Relaxed structures: R-3m RbErO2(0001) on P63/mmc InSe(0001)

4 cells of RbErO2(0001) on 3 of InSe(0001), with [11-20] along [1-100]; the film is strained by +1.8% and +1.8% in the plane and −1.1% along its normal. The learned potential PET-MAD placed the film on the substrate, for up to three pairs of terminations. DFT then relaxed up to 6 Å on each side of the interface, with the rest of the substrate held and the rest of the film rigid, and the same atoms of each slab alone.

The interface (12 Er, 18 In, 24 O, 12 Rb and 18 Se atoms), relaxed in r2SCAN+rVV10:
84
Lattice="0 6.9726 0 -6.0385 -3.4863 0 0 0 57.6" pbc="T T F"
Se -6.032 -1.156 6.684
Se -2.006 -1.156 6.684
Se -4.019 2.33 6.684
In -4.02 -2.317 7.954
In -6.033 1.17 7.954
In -2.007 1.17 7.954
In -4.026 -2.324 10.752
In -2.013 1.162 10.752
In 0 4.648 10.752
Se -2.013 -1.162 12.019
Se -4.026 2.324 12.019
Se 0 2.324 12.019
Se -4.026 -2.324 15.148
Se -2.013 1.162 15.148
Se 0 4.648 15.148
In -2.013 -1.162 16.416
In -4.026 2.324 16.416
In 0 2.324 16.416
In -2.013 -1.162 19.207
In -4.026 2.324 19.207
In 0 2.324 19.207
Se -4.026 -2.324 20.475
Se -2.013 1.162 20.475
Se 0 4.648 20.475
Se -2.013 -1.162 23.604
Se -4.026 2.324 23.604
Se 0 2.324 23.604
In -2.013 1.165 24.848
In -4.03 -2.326 24.858
In -6.034 1.16 24.858
In -2.013 1.191 27.637
In -6.009 1.141 27.657
In -4.055 4.627 27.657
Se -2.013 5.81 28.88
Se -4.014 2.317 28.972
Se -0.009 2.317 28.974
Rb -1.939 0.555 32.089
Rb -1.938 4.02 32.084
O -0.88 5.772 33.946
O -0.878 2.286 33.95
O -3.767 0.543 34.055
O -3.766 4.028 34.054
Er -5.818 -2.944 34.994
Er -5.818 0.543 34.994
Er -2.828 -1.201 35.125
Er -2.828 2.286 35.129
O -4.868 -1.201 36.162
O -1.782 0.542 36.218
O -4.869 2.286 36.163
O -1.783 4.029 36.219
Rb -3.826 0.542 38.267
Rb -0.806 2.285 38.267
Rb -3.826 4.028 38.267
Rb -0.806 5.771 38.267
O -5.838 -2.945 40.359
O -2.819 -1.201 40.359
O -5.838 0.542 40.359
O -2.819 2.285 40.359
Er -4.832 -1.201 41.466
Er -1.813 0.542 41.466
Er -4.832 2.285 41.466
Er -1.813 4.028 41.466
O -3.826 0.542 42.573
O -0.806 2.285 42.573
O -3.826 4.028 42.573
O -0.806 5.771 42.573
Rb -5.839 -2.944 44.665
Rb -2.819 -1.201 44.665
Rb -5.839 0.542 44.665
Rb -2.819 2.285 44.665
O -1.847 0.539 46.71
O -1.847 4.025 46.71
O -4.798 -1.204 46.76
O -4.798 2.282 46.76
Er -0.796 2.282 47.826
Er -0.796 5.769 47.826
Er -3.843 0.539 47.968
Er -3.843 4.025 47.968
O -5.894 -2.947 48.95
O -5.894 0.539 48.95
O -2.749 -1.204 49.059
O -2.749 2.283 49.059
Rb -1.68 0.541 50.89
Rb -1.68 4.027 50.89

The strained slab of R-3m RbErO2(0001) alone (12 Er, 24 O and 12 Rb atoms), relaxed in r2SCAN+rVV10:
48
Lattice="0 6.9726 0 -6.0385 -3.4863 0 0 0 32" pbc="T T F"
Rb -1.94 0.537 6.689
Rb -1.94 4.024 6.689
O -0.88 2.281 8.446
O -0.88 5.768 8.446
O -3.764 0.538 8.562
O -3.764 4.025 8.562
Er -5.811 -2.948 9.53
Er -5.811 0.539 9.53
Er -2.829 -1.205 9.667
Er -2.829 2.281 9.667
O -4.867 -1.205 10.681
O -1.776 0.538 10.736
O -4.867 2.281 10.681
O -1.776 4.025 10.736
Rb -3.82 0.539 12.802
Rb -0.801 2.282 12.802
Rb -3.82 4.025 12.802
Rb -0.801 5.768 12.802
O -5.833 -2.948 14.894
O -2.813 -1.204 14.894
O -5.833 0.539 14.894
O -2.813 2.282 14.894
Er -4.826 -1.205 16.001
Er -1.807 0.539 16.001
Er -4.826 2.282 16.001
Er -1.807 4.025 16.001
O -3.82 0.538 17.108
O -0.801 2.282 17.108
O -3.82 4.025 17.108
O -0.801 5.768 17.108
Rb -5.833 -2.947 19.2
Rb -2.814 -1.204 19.2
Rb -5.833 0.539 19.2
Rb -2.814 2.282 19.2
O -1.841 0.536 21.245
O -1.841 4.022 21.245
O -4.792 -1.207 21.296
O -4.792 2.279 21.296
Er -0.79 2.279 22.361
Er -0.79 5.765 22.361
Er -3.838 0.535 22.504
Er -3.838 4.022 22.504
O -5.888 -2.95 23.485
O -5.888 0.536 23.485
O -2.744 -1.207 23.594
O -2.744 2.28 23.594
Rb -1.675 0.538 25.425
Rb -1.675 4.024 25.425
